Relaxed structures from a DFT study of CHC(CF2)O adsorbed on Cu(111)

They can include metastable forms and reference structures, such as a clean host or a free molecule. Learned potentials proposed many of the starting structures, and made any amorphous part.

A slab (C3Cu64F2HO), relaxed in rev-vdW-DF2 with the first 32 atoms held:
71
Lattice="10.2041 0 0 -5.102 8.837 0 0 0 25" pbc="T T F"
Cu 1.276 0.736 6
Cu 3.826 0.736 6
Cu 6.378 0.736 6
Cu 8.929 0.736 6
Cu 0 2.946 6
Cu 2.551 2.946 6
Cu 5.102 2.946 6
Cu 7.653 2.946 6
Cu -1.276 5.155 6
Cu 1.275 5.155 6
Cu 3.826 5.155 6
Cu 6.378 5.155 6
Cu -2.551 7.364 6
Cu 0 7.364 6
Cu 2.551 7.364 6
Cu 5.102 7.364 6
Cu 0 0 8.083
Cu 2.551 0 8.083
Cu 5.102 0 8.083
Cu 7.653 0 8.083
Cu -1.276 2.209 8.083
Cu 1.275 2.209 8.083
Cu 3.826 2.209 8.083
Cu 6.378 2.209 8.083
Cu -2.551 4.418 8.083
Cu 0 4.418 8.083
Cu 2.551 4.418 8.083
Cu 5.102 4.418 8.083
Cu -3.827 6.628 8.083
Cu -1.276 6.628 8.083
Cu 1.276 6.628 8.083
Cu 3.826 6.628 8.083
Cu 2.533 1.454 10.073
Cu -2.584 5.887 10.138
Cu -3.853 8.124 10.15
Cu -1.303 8.098 10.126
Cu 1.242 8.129 10.141
Cu 3.808 8.13 10.142
Cu -0.014 1.513 10.188
Cu 5.072 1.523 10.179
Cu 7.631 1.503 10.155
Cu -1.274 3.678 10.207
Cu 1.242 3.708 10.155
Cu 3.812 3.712 10.156
Cu 6.33 3.69 10.193
Cu -0.014 5.893 10.166
Cu 2.527 5.907 10.167
Cu 5.063 5.906 10.167
Cu 2.548 2.815 12.014
Cu 1.245 0.72 12.232
Cu 3.819 0.674 12.16
Cu 6.347 0.78 12.216
Cu 8.884 0.783 12.207
Cu 7.611 2.973 12.232
Cu -1.329 5.183 12.221
Cu 6.345 5.179 12.217
Cu 1.196 5.252 12.239
Cu 3.826 5.269 12.247
Cu -2.592 7.365 12.199
Cu -0.04 7.397 12.199
Cu 5.077 7.421 12.196
Cu 2.52 7.467 12.171
Cu -0.024 2.986 12.471
Cu 5.022 2.968 12.457
C 1.449 2.599 13.775
O 2.496 4.773 13.751
C 2.546 3.471 14.012
H 1.51 1.651 14.337
C 3.953 2.992 14.319
F 3.973 1.731 14.873
F 4.618 3.809 15.188

A slab (C3Cu64F2HO), relaxed in rev-vdW-DF2 with the first 32 atoms held:
71
Lattice="10.2041 0 0 -5.102 8.837 0 0 0 25" pbc="T T F"
Cu 1.276 0.736 6
Cu 3.826 0.736 6
Cu 6.378 0.736 6
Cu 8.929 0.736 6
Cu 0 2.946 6
Cu 2.551 2.946 6
Cu 5.102 2.946 6
Cu 7.653 2.946 6
Cu -1.276 5.155 6
Cu 1.275 5.155 6
Cu 3.826 5.155 6
Cu 6.378 5.155 6
Cu -2.551 7.364 6
Cu 0 7.364 6
Cu 2.551 7.364 6
Cu 5.102 7.364 6
Cu 0 0 8.083
Cu 2.551 0 8.083
Cu 5.102 0 8.083
Cu 7.653 0 8.083
Cu -1.276 2.209 8.083
Cu 1.275 2.209 8.083
Cu 3.826 2.209 8.083
Cu 6.378 2.209 8.083
Cu -2.551 4.418 8.083
Cu 0 4.418 8.083
Cu 2.551 4.418 8.083
Cu 5.102 4.418 8.083
Cu -3.827 6.628 8.083
Cu -1.276 6.628 8.083
Cu 1.276 6.628 8.083
Cu 3.826 6.628 8.083
Cu 2.527 1.481 10.144
Cu 5.086 1.488 10.148
Cu 3.812 3.702 10.138
Cu -2.584 5.912 10.117
Cu 5.072 5.903 10.147
Cu -3.864 8.111 10.136
Cu -1.299 8.114 10.143
Cu 1.252 8.12 10.142
Cu 3.787 8.116 10.142
Cu -0.03 1.498 10.162
Cu 7.627 1.519 10.186
Cu -1.286 3.695 10.158
Cu 1.254 3.701 10.164
Cu 6.38 3.697 10.163
Cu -0.033 5.893 10.186
Cu 2.491 5.895 10.185
Cu 1.266 0.718 12.194
Cu 3.821 0.746 12.216
Cu 8.896 0.725 12.209
Cu 6.36 0.764 12.214
Cu 0.041 2.87 12.209
Cu 2.598 2.928 12.168
Cu 5.095 2.955 12.192
Cu 3.793 5.166 12.204
Cu 6.305 5.206 12.207
Cu -1.417 5.258 12.187
Cu -2.596 7.418 12.192
Cu -0.027 7.406 12.197
Cu 2.506 7.375 12.215
Cu 5.051 7.383 12.207
Cu 1.233 5.17 12.317
Cu 7.672 2.967 12.35
C -2.016 4.21 13.826
O 0.416 3.963 13.864
C -0.746 4.248 14.489
H 7.355 4.465 14.496
C -0.655 4.596 15.822
F 0.481 4.677 16.481
F -1.684 4.901 16.593

A slab (C3Cu64F2HO), relaxed in rev-vdW-DF2 with the first 32 atoms held:
71
Lattice="10.2041 0 0 -5.102 8.837 0 0 0 25" pbc="T T F"
Cu 1.276 0.736 6
Cu 3.826 0.736 6
Cu 6.378 0.736 6
Cu 8.929 0.736 6
Cu 0 2.946 6
Cu 2.551 2.946 6
Cu 5.102 2.946 6
Cu 7.653 2.946 6
Cu -1.276 5.155 6
Cu 1.275 5.155 6
Cu 3.826 5.155 6
Cu 6.378 5.155 6
Cu -2.551 7.364 6
Cu 0 7.364 6
Cu 2.551 7.364 6
Cu 5.102 7.364 6
Cu 0 0 8.083
Cu 2.551 0 8.083
Cu 5.102 0 8.083
Cu 7.653 0 8.083
Cu -1.276 2.209 8.083
Cu 1.275 2.209 8.083
Cu 3.826 2.209 8.083
Cu 6.378 2.209 8.083
Cu -2.551 4.418 8.083
Cu 0 4.418 8.083
Cu 2.551 4.418 8.083
Cu 5.102 4.418 8.083
Cu -3.827 6.628 8.083
Cu -1.276 6.628 8.083
Cu 1.276 6.628 8.083
Cu 3.826 6.628 8.083
Cu -0.028 1.492 10.148
Cu 2.525 1.491 10.143
Cu 5.075 1.495 10.143
Cu 1.247 3.693 10.146
Cu -2.58 5.908 10.146
Cu -0.016 5.898 10.139
Cu 5.064 5.91 10.128
Cu -3.85 8.119 10.147
Cu -1.295 8.109 10.133
Cu 1.254 8.103 10.128
Cu 3.799 8.115 10.149
Cu 7.615 1.511 10.17
Cu -1.328 3.687 10.184
Cu 3.814 3.696 10.181
Cu 6.345 3.713 10.179
Cu 2.556 5.88 10.179
Cu 3.774 0.728 12.185
Cu 6.347 0.68 12.166
Cu 1.235 0.775 12.214
Cu 8.888 0.767 12.206
Cu 5.037 2.861 12.216
Cu -0.047 2.971 12.221
Cu 2.494 2.958 12.207
Cu -1.293 5.195 12.193
Cu 1.259 5.165 12.216
Cu 6.355 5.328 12.192
Cu -2.558 7.428 12.203
Cu -0.026 7.366 12.202
Cu 2.518 7.375 12.2
Cu 5.068 7.447 12.199
Cu 7.605 2.998 12.316
Cu 3.822 5.151 12.345
C 5.138 5.303 13.835
O 6.151 3.081 13.886
C 5.802 4.227 14.505
H 4.933 6.154 14.499
C 6.131 4.324 15.844
F 6.777 3.389 16.507
F 5.855 5.361 16.615

A slab (C3Cu64F2HO), relaxed in rev-vdW-DF2 with the first 32 atoms held:
71
Lattice="10.2041 0 0 -5.102 8.837 0 0 0 25" pbc="T T F"
Cu 1.276 0.736 6
Cu 3.826 0.736 6
Cu 6.378 0.736 6
Cu 8.929 0.736 6
Cu 0 2.946 6
Cu 2.551 2.946 6
Cu 5.102 2.946 6
Cu 7.653 2.946 6
Cu -1.276 5.155 6
Cu 1.275 5.155 6
Cu 3.826 5.155 6
Cu 6.378 5.155 6
Cu -2.551 7.364 6
Cu 0 7.364 6
Cu 2.551 7.364 6
Cu 5.102 7.364 6
Cu 0 0 8.083
Cu 2.551 0 8.083
Cu 5.102 0 8.083
Cu 7.653 0 8.083
Cu -1.276 2.209 8.083
Cu 1.275 2.209 8.083
Cu 3.826 2.209 8.083
Cu 6.378 2.209 8.083
Cu -2.551 4.418 8.083
Cu 0 4.418 8.083
Cu 2.551 4.418 8.083
Cu 5.102 4.418 8.083
Cu -3.827 6.628 8.083
Cu -1.276 6.628 8.083
Cu 1.276 6.628 8.083
Cu 3.826 6.628 8.083
Cu -0.013 1.483 10.139
Cu 2.527 1.491 10.146
Cu 5.073 1.486 10.143
Cu 7.636 1.486 10.133
Cu -1.305 3.699 10.146
Cu 3.796 3.696 10.148
Cu 6.35 3.693 10.147
Cu -2.587 5.914 10.127
Cu 5.076 5.908 10.149
Cu 1.243 8.113 10.142
Cu 3.814 8.117 10.129
Cu 1.245 3.724 10.184
Cu -0.043 5.903 10.179
Cu 2.499 5.905 10.17
Cu -3.815 8.101 10.179
Cu -1.293 8.104 10.181
Cu 1.259 0.745 12.216
Cu 3.788 0.779 12.207
Cu 6.359 0.785 12.185
Cu 8.914 0.758 12.202
Cu -0.044 2.94 12.194
Cu 7.594 2.919 12.203
Cu 2.505 2.973 12.221
Cu 5.048 2.961 12.214
Cu -1.436 5.087 12.193
Cu 6.288 5.143 12.199
Cu 3.779 5.174 12.206
Cu 2.584 7.419 12.166
Cu 5.076 7.387 12.2
Cu 0.041 7.462 12.215
Cu 1.206 5.17 12.316
Cu -2.549 7.368 12.345
C -2.017 6.15 13.835
O 0.413 6.391 13.888
H -2.856 5.907 14.5
C -0.755 6.129 14.509
C -0.678 5.825 15.854
F 0.451 5.754 16.526
F -1.717 5.561 16.628
